Relaxed structures from a DFT study of an adatom of Na on free-standing monolayer 2H-MoSe2

They can include metastable forms and reference structures, such as a clean host or a free molecule. Learned potentials proposed many of the starting structures, and made any amorphous part.

A slab (Mo36NaSe72, charge +1), relaxed in r2SCAN+rVV10:
109
Lattice="19.822 0 0 -9.911 17.1663 0 0 0 19" pbc="T T F"
Se 3.307 1.908 6.746
Se 6.608 1.908 6.738
Se 9.912 1.908 6.734
Se 13.215 1.909 6.738
Se 16.516 1.909 6.746
Se -1.655 4.765 6.741
Se 1.654 4.765 6.741
Se 4.957 4.766 6.737
Se 8.26 4.767 6.733
Se 11.562 4.768 6.734
Se 14.864 4.767 6.738
Se -3.306 7.629 6.734
Se -0.001 7.626 6.735
Se 3.304 7.628 6.733
Se 6.608 7.627 6.733
Se 9.911 7.627 6.733
Se 13.213 7.628 6.734
Se -4.958 10.49 6.734
Se -1.653 10.491 6.733
Se 1.652 10.49 6.733
Se 4.957 10.49 6.734
Se 8.26 10.488 6.737
Se 11.56 10.488 6.738
Se -6.611 13.35 6.742
Se 6.611 13.35 6.741
Se 9.911 13.346 6.746
Se -3.306 13.353 6.736
Se 0 13.353 6.734
Se 3.307 13.354 6.736
Se -4.957 16.215 6.743
Se -1.652 16.214 6.735
Se 1.653 16.214 6.735
Se 4.958 16.216 6.743
Se 0 1.907 6.759
Se -8.259 16.211 6.759
Se 8.26 16.211 6.759
Mo 0 -0.001 8.414
Mo 3.312 0.006 8.409
Mo 6.611 0.001 8.397
Mo 9.912 0.001 8.393
Mo 13.213 0.002 8.396
Mo 16.511 0.006 8.408
Mo 1.663 2.865 8.407
Mo 4.96 2.862 8.401
Mo 8.261 2.862 8.393
Mo 11.562 2.862 8.394
Mo 14.863 2.863 8.401
Mo 18.16 2.866 8.408
Mo 0 5.72 8.396
Mo 3.307 5.723 8.395
Mo 6.61 5.721 8.392
Mo 9.911 5.721 8.392
Mo 13.212 5.723 8.393
Mo 16.515 5.724 8.395
Mo -1.653 8.583 8.391
Mo 1.652 8.582 8.391
Mo 4.957 8.581 8.391
Mo 8.259 8.579 8.393
Mo 11.561 8.58 8.393
Mo 14.864 8.582 8.392
Mo -3.305 11.444 8.392
Mo 0 11.444 8.391
Mo 3.304 11.444 8.391
Mo 6.607 11.439 8.395
Mo 9.91 11.438 8.401
Mo 13.213 11.44 8.396
Mo -4.957 14.305 8.398
Mo -1.652 14.306 8.393
Mo 1.652 14.306 8.392
Mo 4.957 14.305 8.398
Mo 8.261 14.293 8.408
Mo 11.562 14.292 8.408
Se 0 7.632 10.05
Se 3.305 7.632 10.05
Se 6.607 7.628 10.05
Se -1.652 10.491 10.049
Se 1.651 10.49 10.048
Se 4.953 10.486 10.05
Se 0.001 13.351 10.049
Se 0.001 1.928 10.059
Se 3.316 1.914 10.064
Se 6.616 1.909 10.054
Se 9.912 1.908 10.051
Se 13.208 1.909 10.055
Se 16.507 1.915 10.064
Se -1.658 4.781 10.057
Se 1.658 4.78 10.056
Se 4.961 4.774 10.053
Se 8.261 4.769 10.05
Se 11.561 4.769 10.051
Se 14.861 4.775 10.054
Se -3.306 7.633 10.05
Se 9.91 7.626 10.05
Se 13.213 7.629 10.05
Se -4.954 10.487 10.051
Se 8.256 10.481 10.054
Se 11.564 10.481 10.054
Se -6.6 13.339 10.058
Se -3.301 13.35 10.051
Se 3.301 13.35 10.051
Se 6.6 13.339 10.057
Se 9.911 13.335 10.064
Se -8.241 16.2 10.059
Se -4.942 16.211 10.057
Se -1.647 16.212 10.052
Se 1.649 16.212 10.051
Se 4.943 16.211 10.057
Se 8.241 16.201 10.059
Na -9.908 17.164 12.267

A slab (Mo36NaSe72, charge +1), relaxed in r2SCAN+rVV10:
109
Lattice="19.822 0 0 -9.911 17.1663 0 0 0 19" pbc="T T F"
Se 0.006 1.91 6.737
Se 3.306 1.911 6.725
Se 6.608 1.909 6.719
Se 9.911 1.908 6.72
Se 13.214 1.911 6.725
Se 16.515 1.911 6.737
Se -1.652 4.768 6.726
Se 1.656 4.768 6.726
Se 4.958 4.769 6.721
Se 8.259 4.769 6.719
Se 11.561 4.769 6.721
Se 14.862 4.768 6.725
Se -3.305 7.628 6.721
Se 0.001 7.627 6.722
Se 3.305 7.629 6.72
Se 6.608 7.628 6.719
Se 9.91 7.628 6.719
Se 13.213 7.629 6.719
Se -4.956 10.49 6.719
Se -1.651 10.49 6.719
Se 1.653 10.49 6.72
Se 4.957 10.489 6.72
Se 8.259 10.487 6.72
Se 11.562 10.488 6.719
Se 6.61 13.348 6.725
Se 9.91 13.347 6.725
Se -6.608 13.351 6.72
Se -3.303 13.352 6.718
Se 0.003 13.352 6.719
Se 3.307 13.352 6.722
Se -8.259 16.212 6.726
Se -4.956 16.214 6.721
Se -1.651 16.214 6.719
Se 1.655 16.215 6.722
Se 4.959 16.213 6.728
Se 8.261 16.207 6.736
Mo 3.305 0.002 8.383
Mo 6.609 0.001 8.377
Mo 9.911 0.001 8.378
Mo 13.216 0.003 8.383
Mo -1.65 2.868 8.389
Mo 1.665 2.867 8.391
Mo 4.96 2.862 8.381
Mo 8.26 2.862 8.377
Mo 11.56 2.863 8.381
Mo 14.855 2.869 8.39
Mo 0.003 5.722 8.383
Mo 3.308 5.724 8.381
Mo 6.609 5.722 8.378
Mo 9.91 5.722 8.378
Mo 13.211 5.725 8.38
Mo 16.515 5.722 8.383
Mo -1.652 8.582 8.378
Mo 1.654 8.583 8.378
Mo 4.957 8.582 8.378
Mo 8.259 8.581 8.378
Mo 11.561 8.582 8.377
Mo 14.864 8.583 8.377
Mo -3.304 11.444 8.376
Mo 0.001 11.444 8.377
Mo 3.305 11.443 8.378
Mo 6.608 11.439 8.381
Mo 9.911 11.438 8.38
Mo 13.213 11.442 8.377
Mo -8.259 14.302 8.382
Mo -4.956 14.305 8.377
Mo -1.651 14.306 8.376
Mo 1.654 14.306 8.378
Mo 4.958 14.303 8.383
Mo 8.26 14.291 8.39
Mo -9.904 17.162 8.388
Mo 6.605 17.163 8.388
Se 0.012 1.913 10.04
Se 3.319 1.908 10.042
Se 6.612 1.907 10.036
Se 9.907 1.908 10.036
Se 13.201 1.91 10.042
Se 16.509 1.915 10.038
Se -1.652 4.78 10.041
Se 1.66 4.78 10.042
Se 4.961 4.771 10.038
Se 8.259 4.769 10.036
Se 11.558 4.771 10.037
Se 14.857 4.781 10.042
Se -3.306 7.634 10.036
Se 0.001 7.634 10.036
Se 3.306 7.632 10.037
Se 6.608 7.628 10.036
Se 9.91 7.628 10.035
Se 13.212 7.633 10.036
Se -4.955 10.491 10.034
Se -1.652 10.491 10.034
Se 1.652 10.491 10.035
Se 4.954 10.486 10.036
Se 8.26 10.483 10.038
Se 11.564 10.486 10.036
Se -6.603 13.347 10.036
Se 3.302 13.349 10.037
Se 6.603 13.338 10.042
Se 9.918 13.337 10.041
Se -3.302 13.351 10.034
Se 0.001 13.352 10.034
Se -8.249 16.206 10.041
Se -4.951 16.211 10.035
Se -1.651 16.212 10.035
Se 1.649 16.212 10.036
Se 4.949 16.208 10.041
Se 8.262 16.198 10.038
Na 18.148 0.946 12.282

A slab (Mo36NaSe72, net moment 1 μB), relaxed in r2SCAN+rVV10:
109
Lattice="19.822 0 0 -9.911 17.1663 0 0 0 19" pbc="T T F"
Se 0 1.911 6.814
Se 3.309 1.91 6.796
Se 6.609 1.909 6.793
Se 9.911 1.909 6.787
Se 13.213 1.909 6.793
Se 16.513 1.91 6.796
Se -1.655 4.769 6.796
Se 1.655 4.768 6.796
Se 4.958 4.769 6.794
Se 8.26 4.769 6.788
Se 11.562 4.769 6.788
Se 14.864 4.769 6.793
Se -3.305 7.63 6.787
Se 0 7.629 6.789
Se 3.304 7.63 6.788
Se 6.609 7.628 6.788
Se 9.911 7.629 6.788
Se 13.213 7.628 6.788
Se -4.956 10.489 6.788
Se -1.653 10.49 6.786
Se 1.652 10.49 6.786
Se 4.955 10.489 6.788
Se 8.259 10.487 6.794
Se 11.562 10.488 6.794
Se -6.609 13.348 6.795
Se 6.608 13.348 6.796
Se 9.91 13.344 6.796
Se -3.304 13.351 6.789
Se 0 13.352 6.786
Se 3.304 13.351 6.789
Se -8.258 16.21 6.816
Se -4.954 16.215 6.796
Se -1.651 16.213 6.788
Se 1.651 16.213 6.788
Se 4.954 16.215 6.796
Se 8.257 16.21 6.816
Mo 6.614 -0.001 8.448
Mo 9.911 0.002 8.444
Mo 13.208 -0.001 8.448
Mo 8.263 2.863 8.446
Mo 11.559 2.863 8.446
Mo -3.306 5.728 8.448
Mo 0 5.725 8.45
Mo 3.306 5.728 8.448
Mo 6.611 5.724 8.446
Mo 9.911 5.722 8.445
Mo 13.211 5.724 8.446
Mo -1.652 8.584 8.444
Mo 1.651 8.584 8.444
Mo 4.957 8.582 8.444
Mo 8.259 8.578 8.446
Mo 11.563 8.579 8.446
Mo 14.864 8.582 8.444
Mo -6.604 11.439 8.448
Mo -3.303 11.443 8.444
Mo 0 11.444 8.442
Mo 3.302 11.443 8.444
Mo 6.603 11.439 8.448
Mo -4.952 14.303 8.449
Mo -1.651 14.304 8.443
Mo 1.65 14.304 8.444
Mo 4.952 14.303 8.45
Mo 0 0.001 8.464
Mo 3.321 0.014 8.457
Mo 16.501 0.015 8.457
Mo 1.672 2.869 8.458
Mo 4.959 2.863 8.453
Mo 14.864 2.862 8.453
Mo 18.15 2.869 8.457
Mo 9.911 11.44 8.454
Mo 8.263 14.282 8.458
Mo 11.558 14.281 8.457
Se 0 1.938 10.102
Se 3.318 1.915 10.115
Se 6.617 1.908 10.103
Se 9.911 1.908 10.102
Se 13.205 1.908 10.103
Se 16.504 1.916 10.115
Se -1.659 4.782 10.106
Se 1.658 4.782 10.106
Se 4.961 4.776 10.103
Se 8.261 4.769 10.102
Se 11.561 4.769 10.102
Se 14.861 4.776 10.103
Se -3.305 7.635 10.102
Se 0 7.635 10.101
Se 3.304 7.635 10.102
Se 6.608 7.629 10.102
Se 9.911 7.627 10.102
Se 13.214 7.629 10.102
Se -4.952 10.487 10.101
Se -1.651 10.491 10.099
Se 1.65 10.491 10.099
Se 4.951 10.487 10.102
Se 8.255 10.481 10.104
Se 11.567 10.481 10.103
Se -6.599 13.339 10.106
Se -3.298 13.348 10.101
Se 3.298 13.348 10.101
Se 6.598 13.339 10.106
Se 9.911 13.333 10.116
Se 0 13.35 10.099
Se -8.234 16.197 10.1
Se -4.94 16.211 10.105
Se -1.647 16.21 10.101
Se 1.647 16.21 10.101
Se 4.94 16.212 10.105
Se 8.233 16.197 10.101
Na 0 0.005 12.214

A slab (Mo36NaSe72, net moment 1 μB), relaxed in r2SCAN+rVV10:
109
Lattice="19.822 0 0 -9.911 17.1663 0 0 0 19" pbc="T T F"
Se 0.004 1.912 6.799
Se 3.307 1.909 6.785
Se 6.608 1.909 6.779
Se 9.908 1.909 6.779
Se 13.208 1.91 6.784
Se 16.511 1.913 6.799
Se -1.653 4.77 6.787
Se 1.656 4.772 6.786
Se 4.956 4.771 6.779
Se 8.258 4.769 6.777
Se 11.56 4.771 6.78
Se 14.86 4.772 6.786
Se -3.306 7.631 6.782
Se -0.001 7.63 6.781
Se 3.304 7.63 6.778
Se 6.607 7.63 6.777
Se 9.909 7.63 6.777
Se 13.211 7.631 6.778
Se -4.958 10.491 6.778
Se -1.653 10.49 6.778
Se 1.651 10.491 6.778
Se 4.953 10.489 6.779
Se 8.258 10.487 6.78
Se 11.563 10.489 6.778
Se 6.607 13.346 6.784
Se 9.909 13.345 6.784
Se -6.609 13.35 6.782
Se -3.305 13.352 6.778
Se -0.002 13.352 6.778
Se 3.303 13.351 6.782
Se -8.257 16.211 6.788
Se -4.956 16.214 6.781
Se -1.653 16.212 6.778
Se 1.65 16.214 6.781
Se 4.951 16.212 6.788
Se 8.258 16.205 6.801
Mo 3.307 0.001 8.441
Mo 6.608 0 8.435
Mo 9.907 0 8.435
Mo 13.208 0.002 8.441
Mo -1.653 2.873 8.446
Mo 1.669 2.87 8.447
Mo 4.96 2.865 8.438
Mo 8.258 2.864 8.434
Mo 11.556 2.865 8.438
Mo 14.846 2.871 8.446
Mo -3.306 5.726 8.441
Mo 0 5.726 8.441
Mo 3.309 5.727 8.438
Mo 6.608 5.723 8.434
Mo 9.908 5.724 8.434
Mo 13.208 5.728 8.438
Mo -1.653 8.585 8.436
Mo 1.653 8.584 8.435
Mo 4.956 8.583 8.434
Mo 8.258 8.581 8.434
Mo 11.56 8.583 8.434
Mo 14.863 8.585 8.435
Mo -3.305 11.444 8.434
Mo -0.002 11.444 8.434
Mo 3.301 11.442 8.435
Mo 6.605 11.438 8.438
Mo 9.912 11.437 8.438
Mo 13.214 11.442 8.435
Mo -4.955 14.306 8.436
Mo -1.654 14.306 8.434
Mo 1.648 14.306 8.436
Mo 4.956 14.299 8.441
Mo 8.258 14.281 8.446
Mo 11.561 14.3 8.441
Mo -9.9 17.163 8.445
Mo 6.595 17.163 8.445
Se 0.016 1.919 10.088
Se 3.32 1.909 10.097
Se 6.612 1.909 10.091
Se 9.904 1.909 10.091
Se 13.196 1.909 10.097
Se 16.498 1.92 10.088
Se -1.653 4.782 10.098
Se 1.661 4.783 10.095
Se 4.96 4.773 10.093
Se 8.258 4.77 10.09
Se 11.556 4.774 10.092
Se 14.855 4.783 10.095
Se -3.306 7.637 10.092
Se 0 7.637 10.092
Se 3.306 7.634 10.092
Se 6.608 7.63 10.09
Se 9.908 7.63 10.09
Se 13.21 7.634 10.092
Se -4.956 10.492 10.091
Se -1.653 10.492 10.09
Se 1.65 10.491 10.09
Se 4.951 10.486 10.091
Se 8.258 10.482 10.092
Se 11.565 10.486 10.092
Se -6.604 13.347 10.092
Se 3.298 13.347 10.091
Se 6.6 13.335 10.097
Se 9.916 13.335 10.097
Se -3.303 13.351 10.09
Se -0.004 13.351 10.09
Se -8.248 16.206 10.097
Se -4.95 16.211 10.093
Se -1.653 16.211 10.091
Se 1.644 16.212 10.092
Se 4.941 16.206 10.097
Se 8.258 16.191 10.085
Na 18.171 0.945 12.223

A slab (Mo36NaSe72, net moment 1 μB), relaxed in r2SCAN+rVV10:
109
Lattice="19.822 0 0 -9.911 17.1663 0 0 0 19" pbc="T T F"
Se 0 1.91 6.818
Se 3.31 1.911 6.797
Se 6.609 1.909 6.794
Se 9.911 1.909 6.787
Se 13.212 1.909 6.794
Se 16.512 1.91 6.797
Se -1.655 4.768 6.797
Se 1.655 4.768 6.797
Se 4.958 4.769 6.794
Se 8.26 4.768 6.788
Se 11.562 4.768 6.788
Se 14.864 4.769 6.794
Se -3.305 7.63 6.788
Se 0 7.629 6.789
Se 3.305 7.63 6.788
Se 6.609 7.628 6.788
Se 9.911 7.628 6.788
Se 13.213 7.628 6.788
Se -4.955 10.489 6.788
Se -1.652 10.489 6.785
Se 1.653 10.489 6.785
Se 4.955 10.489 6.788
Se 8.26 10.487 6.794
Se 11.562 10.487 6.794
Se -6.609 13.348 6.797
Se 6.609 13.348 6.797
Se 9.911 13.344 6.797
Se -3.304 13.351 6.789
Se 0 13.352 6.785
Se 3.304 13.351 6.789
Se -8.256 16.21 6.818
Se -4.953 16.215 6.797
Se -1.651 16.213 6.787
Se 1.651 16.212 6.787
Se 4.953 16.215 6.796
Se 8.256 16.21 6.818
Mo 6.614 -0.001 8.448
Mo 9.911 0.002 8.444
Mo 13.208 -0.001 8.448
Mo 8.263 2.863 8.446
Mo 11.559 2.863 8.446
Mo -3.307 5.728 8.448
Mo 3.307 5.728 8.448
Mo 6.611 5.724 8.446
Mo 9.911 5.722 8.444
Mo 13.211 5.723 8.446
Mo -1.652 8.584 8.443
Mo 1.652 8.584 8.443
Mo 4.958 8.581 8.444
Mo 8.26 8.578 8.446
Mo 11.563 8.578 8.446
Mo 14.864 8.581 8.444
Mo -6.603 11.438 8.448
Mo -3.302 11.443 8.443
Mo 0 11.444 8.441
Mo 3.303 11.443 8.443
Mo 6.603 11.438 8.448
Mo -4.952 14.302 8.45
Mo -1.651 14.304 8.443
Mo 1.651 14.304 8.443
Mo 4.952 14.303 8.45
Mo 0 -0.001 8.467
Mo 3.323 0.015 8.459
Mo 16.499 0.014 8.459
Mo 1.674 2.869 8.459
Mo 4.959 2.863 8.454
Mo 14.863 2.863 8.454
Mo 18.148 2.869 8.459
Mo 0 5.725 8.45
Mo 9.911 11.439 8.454
Mo 8.263 14.281 8.459
Mo 11.559 14.281 8.459
Se 0 1.938 10.102
Se 3.319 1.916 10.117
Se 6.618 1.908 10.104
Se 9.911 1.908 10.101
Se 13.204 1.908 10.103
Se 16.502 1.916 10.117
Se -1.659 4.783 10.106
Se 1.659 4.783 10.107
Se 4.962 4.776 10.104
Se 8.261 4.769 10.102
Se 11.561 4.769 10.102
Se 14.86 4.776 10.104
Se -3.305 7.635 10.101
Se 0 7.636 10.101
Se 3.304 7.635 10.101
Se 6.608 7.628 10.102
Se 9.911 7.626 10.102
Se 13.214 7.628 10.102
Se -4.951 10.486 10.101
Se -1.651 10.491 10.098
Se 1.651 10.491 10.098
Se 4.951 10.486 10.101
Se 8.255 10.48 10.104
Se 11.567 10.48 10.104
Se -6.598 13.337 10.106
Se -3.298 13.347 10.1
Se 0 13.35 10.098
Se 3.298 13.348 10.1
Se 6.598 13.337 10.106
Se 9.911 13.333 10.117
Se -8.232 16.197 10.102
Se -4.939 16.211 10.106
Se -1.646 16.21 10.101
Se 1.646 16.21 10.101
Se 4.939 16.211 10.106
Se 8.232 16.197 10.102
Na 0 -0.001 12.215

A slab (Mo36NaSe72, charge +1), relaxed in HSE06:
109
Lattice="19.6876 0 0 -9.8438 17.05 0 0 0 19" pbc="T T F"
Se 3.285 1.896 6.742
Se 6.563 1.896 6.732
Se 9.844 1.896 6.726
Se 13.125 1.896 6.731
Se 16.404 1.896 6.742
Se -1.643 4.733 6.737
Se 1.644 4.733 6.738
Se 4.924 4.735 6.732
Se 8.204 4.736 6.726
Se 11.484 4.736 6.726
Se 14.764 4.735 6.732
Se -3.282 7.576 6.727
Se 0.001 7.573 6.729
Se 3.283 7.576 6.728
Se 6.565 7.576 6.727
Se 9.844 7.577 6.727
Se 13.124 7.576 6.727
Se -4.924 10.418 6.727
Se -1.641 10.418 6.725
Se 1.642 10.418 6.725
Se 4.925 10.418 6.728
Se 8.205 10.418 6.732
Se 11.483 10.418 6.732
Se -6.566 13.26 6.737
Se -3.284 13.262 6.728
Se 0 13.262 6.724
Se 3.285 13.262 6.729
Se 6.567 13.26 6.737
Se 9.844 13.257 6.742
Se -4.923 16.106 6.737
Se -1.641 16.105 6.727
Se 1.642 16.105 6.727
Se 4.924 16.106 6.737
Se 0.001 1.895 6.755
Se -8.202 16.102 6.755
Se 8.203 16.102 6.755
Mo 0 -0.001 8.401
Mo 3.291 0.006 8.398
Mo 6.567 0.001 8.383
Mo 9.844 0.001 8.377
Mo 13.122 0.001 8.383
Mo 16.397 0.006 8.398
Mo 1.652 2.846 8.398
Mo 4.927 2.844 8.389
Mo 8.205 2.843 8.379
Mo 11.483 2.843 8.379
Mo 14.761 2.844 8.389
Mo 18.037 2.846 8.398
Mo -3.284 5.685 8.383
Mo 0 5.682 8.386
Mo 3.285 5.685 8.384
Mo 6.566 5.684 8.38
Mo 9.844 5.683 8.378
Mo 13.123 5.684 8.379
Mo -4.923 8.524 8.378
Mo -1.641 8.524 8.377
Mo 1.642 8.524 8.378
Mo 4.924 8.524 8.378
Mo 8.204 8.522 8.38
Mo 11.484 8.522 8.38
Mo -6.562 11.362 8.383
Mo -3.282 11.366 8.377
Mo 0 11.366 8.375
Mo 3.283 11.366 8.377
Mo 6.563 11.362 8.384
Mo 9.844 11.361 8.389
Mo -4.922 14.208 8.385
Mo -1.64 14.209 8.377
Mo 1.641 14.209 8.377
Mo 4.923 14.208 8.385
Mo 8.204 14.197 8.398
Mo 11.484 14.197 8.397
Se 0 1.914 10.039
Se 3.296 1.902 10.046
Se 6.573 1.896 10.034
Se 9.844 1.895 10.029
Se 13.115 1.896 10.034
Se 16.392 1.902 10.045
Se 1.647 4.75 10.039
Se 4.929 4.743 10.035
Se 8.206 4.737 10.03
Se 11.482 4.737 10.03
Se 14.759 4.743 10.034
Se -1.647 4.75 10.039
Se -3.283 7.582 10.03
Se 0 7.582 10.03
Se 3.283 7.583 10.031
Se 6.564 7.577 10.03
Se 9.844 7.574 10.03
Se 13.125 7.577 10.03
Se -4.918 10.415 10.03
Se -1.639 10.42 10.026
Se 1.64 10.42 10.027
Se 4.919 10.415 10.03
Se 8.201 10.41 10.035
Se 11.488 10.41 10.035
Se -6.553 13.248 10.038
Se 6.554 13.248 10.038
Se 9.844 13.244 10.045
Se -3.276 13.258 10.029
Se 0 13.26 10.026
Se 3.277 13.258 10.029
Se -8.186 16.092 10.039
Se -4.906 16.101 10.038
Se -1.635 16.101 10.029
Se 1.636 16.101 10.03
Se 4.907 16.101 10.038
Se 8.186 16.093 10.039
Na 0.001 0 12.276

A slab (Mo36NaSe72, charge +1), relaxed in HSE06:
109
Lattice="19.6876 0 0 -9.8438 17.05 0 0 0 19" pbc="T T F"
Se 0.004 1.896 6.737
Se 3.281 1.898 6.721
Se 6.563 1.896 6.71
Se 9.844 1.896 6.71
Se 13.125 1.898 6.721
Se 16.402 1.897 6.737
Se -1.64 4.733 6.724
Se 1.644 4.734 6.721
Se 4.923 4.736 6.712
Se 8.204 4.737 6.707
Se 11.484 4.736 6.712
Se 14.762 4.734 6.721
Se -3.283 7.573 6.713
Se 0.001 7.573 6.712
Se 3.283 7.576 6.709
Se 6.564 7.577 6.707
Se 9.843 7.577 6.708
Se 13.124 7.576 6.71
Se -4.924 10.418 6.707
Se -1.641 10.417 6.706
Se 1.643 10.418 6.706
Se 4.924 10.418 6.709
Se 8.204 10.418 6.712
Se 11.483 10.418 6.71
Se -6.566 13.262 6.713
Se -3.283 13.262 6.706
Se 0.002 13.262 6.706
Se 3.286 13.262 6.712
Se 6.566 13.259 6.721
Se 9.841 13.259 6.722
Se -8.205 16.103 6.724
Se -4.925 16.105 6.713
Se -1.64 16.105 6.707
Se 1.644 16.106 6.712
Se 4.924 16.104 6.724
Se 8.203 16.097 6.737
Mo 3.283 0.002 8.371
Mo 6.564 0.001 8.36
Mo 9.843 0.001 8.36
Mo 13.123 0.002 8.371
Mo -1.64 2.848 8.381
Mo 1.653 2.848 8.382
Mo 4.927 2.843 8.366
Mo 8.204 2.843 8.36
Mo 11.48 2.843 8.366
Mo 14.754 2.848 8.382
Mo 0.003 5.684 8.371
Mo 3.286 5.686 8.366
Mo 6.564 5.684 8.36
Mo 9.843 5.684 8.36
Mo 13.121 5.686 8.366
Mo 16.404 5.683 8.371
Mo -4.924 8.525 8.36
Mo -1.64 8.524 8.36
Mo 1.643 8.525 8.36
Mo 4.924 8.524 8.359
Mo 8.203 8.523 8.36
Mo 11.483 8.524 8.36
Mo -3.282 11.366 8.356
Mo 0.001 11.366 8.356
Mo 3.282 11.365 8.36
Mo 6.562 11.362 8.366
Mo 9.845 11.361 8.366
Mo 13.124 11.364 8.361
Mo -4.922 14.208 8.361
Mo -1.64 14.209 8.356
Mo 1.642 14.208 8.36
Mo 4.923 14.205 8.371
Mo 8.203 14.194 8.382
Mo 11.484 14.205 8.372
Mo -9.838 17.046 8.382
Mo 6.557 17.046 8.381
Se 0.012 1.9 10.022
Se 3.3 1.896 10.023
Se 6.569 1.894 10.013
Se 9.838 1.894 10.013
Se 13.107 1.896 10.023
Se 16.395 1.9 10.022
Se 4.929 4.74 10.015
Se 8.203 4.737 10.011
Se 11.478 4.74 10.015
Se -1.64 4.75 10.024
Se 1.651 4.751 10.023
Se 14.756 4.75 10.023
Se -3.283 7.585 10.014
Se 0.002 7.585 10.013
Se 3.285 7.583 10.012
Se 6.564 7.577 10.011
Se 9.843 7.577 10.011
Se 13.122 7.583 10.013
Se -4.92 10.42 10.009
Se -1.64 10.421 10.007
Se 1.64 10.42 10.009
Se 4.919 10.414 10.012
Se 8.203 10.411 10.015
Se 11.488 10.414 10.013
Se 6.555 13.244 10.023
Se 9.851 13.244 10.023
Se -6.556 13.255 10.014
Se -3.279 13.26 10.007
Se -0.001 13.26 10.007
Se 3.276 13.255 10.013
Se -8.191 16.095 10.024
Se -4.914 16.1 10.014
Se -1.64 16.101 10.009
Se 1.633 16.1 10.013
Se 4.91 16.095 10.023
Se 8.203 16.089 10.024
Na 18.046 0.966 12.294

A slab (Mo36NaSe72, net moment 1 μB), relaxed in HSE06:
109
Lattice="19.6876 0 0 -9.8438 17.05 0 0 0 19" pbc="T T F"
Se 0 1.902 6.81
Se 3.291 1.9 6.789
Se 6.565 1.895 6.787
Se 9.844 1.895 6.781
Se 13.123 1.895 6.787
Se 16.397 1.9 6.788
Se -1.644 4.74 6.789
Se 1.644 4.74 6.789
Se 4.924 4.738 6.787
Se 8.204 4.736 6.781
Se 11.484 4.737 6.781
Se 14.764 4.738 6.787
Se -3.281 7.581 6.781
Se 0 7.579 6.783
Se 3.281 7.581 6.781
Se 6.563 7.577 6.781
Se 9.844 7.577 6.781
Se 13.125 7.577 6.781
Se -4.919 10.418 6.781
Se -1.64 10.42 6.779
Se 1.64 10.42 6.779
Se 4.92 10.418 6.781
Se 8.202 10.417 6.787
Se 11.486 10.417 6.787
Se 9.844 13.249 6.788
Se -6.561 13.257 6.789
Se -3.28 13.261 6.783
Se 0 13.261 6.779
Se 3.28 13.261 6.783
Se 6.561 13.257 6.789
Se -8.199 16.1 6.811
Se -4.918 16.104 6.789
Se -1.638 16.102 6.781
Se 1.639 16.102 6.781
Se 4.918 16.104 6.789
Se 8.199 16.1 6.811
Mo 3.311 0.022 8.445
Mo 9.844 0 8.431
Mo 16.377 0.022 8.444
Mo 4.927 2.845 8.44
Mo 8.207 2.844 8.432
Mo 11.481 2.844 8.432
Mo 14.761 2.845 8.44
Mo 1.674 2.858 8.445
Mo 18.014 2.857 8.445
Mo -3.283 5.693 8.435
Mo 0 5.69 8.437
Mo 3.283 5.693 8.435
Mo 6.566 5.686 8.432
Mo 9.844 5.683 8.43
Mo 13.122 5.686 8.432
Mo -4.922 8.525 8.431
Mo -1.641 8.528 8.431
Mo 1.641 8.528 8.431
Mo 4.922 8.525 8.431
Mo 8.203 8.521 8.432
Mo 11.485 8.521 8.432
Mo -6.554 11.361 8.435
Mo -3.278 11.365 8.431
Mo 0 11.367 8.429
Mo 3.279 11.365 8.431
Mo 6.555 11.361 8.435
Mo 9.844 11.36 8.44
Mo -4.916 14.205 8.438
Mo -1.638 14.207 8.431
Mo 1.638 14.207 8.431
Mo 4.917 14.205 8.437
Mo 8.207 14.17 8.444
Mo 11.481 14.17 8.444
Mo -3.272 17.047 8.435
Mo 3.273 17.047 8.435
Mo 0 0.003 8.453
Se 0 1.926 10.084
Se 3.301 1.906 10.098
Se 6.573 1.895 10.083
Se 9.844 1.895 10.081
Se 13.115 1.895 10.083
Se 16.387 1.906 10.098
Se 4.927 4.746 10.083
Se 8.206 4.737 10.081
Se 11.483 4.737 10.081
Se 14.761 4.746 10.083
Se -1.647 4.753 10.087
Se 1.648 4.753 10.087
Se -3.282 7.585 10.083
Se 0 7.586 10.082
Se 3.282 7.585 10.083
Se 6.563 7.578 10.081
Se 9.844 7.575 10.081
Se 13.125 7.578 10.081
Se -4.916 10.416 10.083
Se -1.639 10.421 10.081
Se 1.639 10.421 10.081
Se 4.916 10.416 10.083
Se 8.198 10.41 10.083
Se 11.49 10.41 10.083
Se -6.551 13.247 10.087
Se 6.552 13.247 10.087
Se 9.844 13.237 10.098
Se -3.274 13.257 10.082
Se 0 13.259 10.081
Se 3.274 13.257 10.082
Se -8.177 16.087 10.083
Se -4.904 16.101 10.087
Se -1.634 16.1 10.083
Se 1.635 16.1 10.082
Se 4.905 16.101 10.087
Se 8.177 16.087 10.083
Na 0.002 -0.001 12.221
